Ca2Pt3Au3Al4 (Cmmm)

This crystal was modelled from CaPt3Al2 (P6/mmm; itself a constructed crystal) by replacing 50% of the Pt by Au in an ordered pattern.

Method
r2SCAN: meta-GGA DFT (our DFT code), gave the structure
PBEsol: plane-wave DFT (our DFT code), relaxed for itself
PET-OMAD-S: machine-learned potential, relaxed for itself

Computing times, on virtual CPUs of a shared AMD EPYC server
Method | k-points | One run
r2SCAN (our DFT code) | 6×6×4 | 91 s on 1 CPU
PBEsol (our DFT code) | 6×6×4 | 51 s on 1 CPU
MS-PBEl (VASP) | 6×6×4 | not given
r2SCAN+D3(BJ)-ATM (our DFT code) | 6×6×4 | 56 s on 1 CPU
HSE06 (our DFT code) | 6×6×4 | 89 s on 6 CPUs
PET-OMAD-S | n/a | under 1 s on 1 CPU
One run is the wall time to compute the 12-atom cell from scratch, at fixed geometry with those k-points, plus any analysis of its bands, orbitals and charges, which differs between methods.

A machine-learned potential finds that this structure, once disturbed, distorts and gains at least 13 meV per atom. The density of states is a broadened average over interpolated bands, and can be 20% or more from the value at the Fermi level itself.

Properties
Formation energy (eV/atom): r2SCAN gives −0.826, PBEsol gives −0.773, PET-OMAD-S gives −0.771
Volume per atom (Å³): r2SCAN gives 18.46, PBEsol gives 18.18, PET-OMAD-S gives 18.15
Bulk modulus (GPa): PBEsol gives 124, PET-OMAD-S gives 120
Density of states within 0.4 eV of E_F (states/eV per atom): r2SCAN gives 0.42, PBEsol gives 0.44

It has no band gap in r2SCAN. It has none in HSE06 either. With 8×8×5 k-points in place of 6×6×4, r2SCAN gives a density of states within 0.4 eV of E_F of 0.36 states/eV per atom.

Stability
At 0 K, r2SCAN finds no imaginary vibration at the zone centre, though PET-OMAD-S finds it unstable, with imaginary vibration in a supercell of 48 atoms (down to 27i cm⁻¹).

Structure
data_Ca2Pt3Au3Al4
_symmetry_space_group_name_H-M 'Cmmm'
_symmetry_Int_Tables_number 65
_cell_length_a 5.656
_cell_length_b 9.769
_cell_length_c 8.018
_cell_angle_alpha 90
_cell_angle_beta 90
_cell_angle_gamma 90
loop_
_atom_site_label
_atom_site_fract_x
_atom_site_fract_y
_atom_site_fract_z
Al1 0 0.3336 0.2529
Ca1 0 0 0.2606
Au1 0.25 0.25 0
Pt1 0.25 0.25 0.5
Pt2 0 0.5 0
Au2 0 0.5 0.5